Relaxed surfaces of InBiPb2 (I4/mmm)

Miller indices refer to the conventional cell with roughly a = 5.0 Å, c = 9.9 Å. A slab's termination, or an adsorbate's site, needn't be the most stable one. Unless it was free, the lattice is the bulk crystal's, which may come from another functional.

A (112) slab (6 Bi, 6 In and 12 Pb atoms), relaxed in r2SCAN:
24
Lattice="6.0187 0 0 0 7.0997 0 0 0 28.7934" pbc="T T F"
Pb 3.163 1.687 7.149
Pb 3.163 5.412 7.149
In 0.082 0 7.174
Bi 0.007 3.55 7.323
Bi 3.97 0 9.808
Pb 1.012 1.828 9.995
In 3.995 3.55 9.962
Pb 1.012 5.271 9.995
Pb 4.829 1.78 12.874
Pb 4.829 5.32 12.874
In 1.829 0 12.979
Bi 1.836 3.55 13.156
Bi 5.751 0 15.637
In 5.758 3.55 15.814
Pb 2.759 1.77 15.919
Pb 2.759 5.33 15.919
In 3.593 0 18.831
Pb 0.557 1.721 18.799
Pb 0.557 5.378 18.799
Bi 3.618 3.55 18.985
Bi 1.562 0 21.47
Pb 4.425 1.863 21.645
In 1.487 3.55 21.62
Pb 4.425 5.237 21.645

A (100) slab (6 Bi, 6 In and 12 Pb atoms), relaxed in r2SCAN:
24
Lattice="5.0202 0 0 0 9.7209 0 0 0 27.0106" pbc="T T F"
In 0 0 7.217
Pb 2.51 2.455 7.276
Pb 2.51 7.266 7.276
Bi 0 4.86 7.523
Bi 2.51 0 9.444
Pb 0 2.422 9.69
In 2.51 4.86 9.692
Pb 0 7.299 9.69
Pb 2.51 2.459 12.236
Pb 2.51 7.262 12.236
Bi 0 4.86 12.332
In 0 0 12.376
In 2.51 4.86 14.635
Bi 2.51 0 14.679
Pb 0 2.402 14.775
Pb 0 7.319 14.775
In 0 0 17.319
Pb 2.51 2.438 17.321
Pb 2.51 7.282 17.321
Bi 0 4.86 17.566
Bi 2.51 0 19.487
Pb 0 2.405 19.734
Pb 0 7.316 19.734
In 2.51 4.86 19.793

A (110) slab (8 Bi, 8 In and 16 Pb atoms), relaxed in r2SCAN:
32
Lattice="7.0997 0 0 0 9.7209 0 0 0 28.6594" pbc="T T F"
In 0 0 7.524
Bi 3.55 0 7.676
Pb 1.708 2.446 9.083
Pb 5.391 2.446 9.083
Pb 1.708 7.275 9.083
Pb 5.391 7.275 9.083
Bi 3.55 4.86 10.605
Bi 0 0 10.786
In 3.55 0 10.755
In 0 4.86 10.774
Pb 1.87 2.392 12.503
Pb 5.229 2.392 12.503
Pb 1.87 7.329 12.503
Pb 5.229 7.329 12.503
Bi 0 4.86 14.021
In 0 0 14.31
In 3.55 4.86 14.349
Bi 3.55 0 14.638
Pb 1.679 2.468 16.157
Pb 5.42 2.468 16.157
Pb 1.679 7.253 16.157
Pb 5.42 7.253 16.157
In 3.55 0 17.885
In 0 4.86 17.904
Bi 3.55 4.86 17.874
Bi 0 0 18.054
Pb 1.841 2.415 19.576
Pb 5.258 2.415 19.576
Pb 1.841 7.306 19.576
Pb 5.258 7.306 19.576
Bi 0 4.86 20.983
In 3.55 4.86 21.135

A (111) slab (14 Bi, 14 In and 28 Pb atoms), relaxed in r2SCAN:
56
Lattice="7.0997 0 0 0 20.6975 0 0 0 26.1306" pbc="T T F"
Pb 1.837 2.926 7.667
Pb 5.262 2.926 7.667
In 0 0.045 8.034
In 3.55 10.453 8.24
Bi 3.55 0.151 8.318
Bi 0 10.176 8.368
Pb 1.883 7.541 8.669
Pb 5.217 7.541 8.669
Pb 1.699 17.872 8.8
Pb 5.4 17.872 8.8
Bi 0 4.95 9.656
In 3.55 4.58 9.867
In 0 15.062 9.864
Bi 3.55 15.215 9.974
Pb 1.8 12.294 10.496
Pb 5.3 12.294 10.496
Pb 1.709 1.648 10.675
Pb 5.39 1.648 10.675
Bi 3.55 8.992 11.127
Bi 0 19.318 11.096
In 0 9.164 11.247
In 3.55 19.502 11.321
Pb 1.804 6.391 12.133
Pb 5.296 6.391 12.133
Pb 1.76 16.666 12.348
Pb 5.339 16.666 12.348
In 0 3.348 13.065
Bi 3.55 3.348 13.065
Bi 0 13.697 13.065
In 3.55 13.697 13.065
Pb 1.76 10.727 13.783
Pb 5.339 10.727 13.783
Pb 1.804 0.304 13.997
Pb 5.296 0.304 13.997
In 3.55 7.892 14.809
In 0 18.23 14.884
Bi 0 8.075 15.035
Bi 3.55 18.401 15.004
Pb 1.709 5.047 15.456
Pb 5.39 5.047 15.456
Pb 1.8 15.099 15.634
Pb 5.3 15.099 15.634
Bi 3.55 12.178 16.157
In 3.55 2.116 16.264
In 0 12.331 16.266
Bi 0 1.746 16.474
Pb 1.699 9.521 17.331
Pb 5.4 9.521 17.331
Pb 1.883 19.853 17.462
Pb 5.217 19.853 17.462
Bi 3.55 6.545 17.812
Bi 0 17.218 17.763
In 3.55 16.94 17.89
In 0 6.651 18.096
Pb 1.837 3.77 18.464
Pb 5.262 3.77 18.464
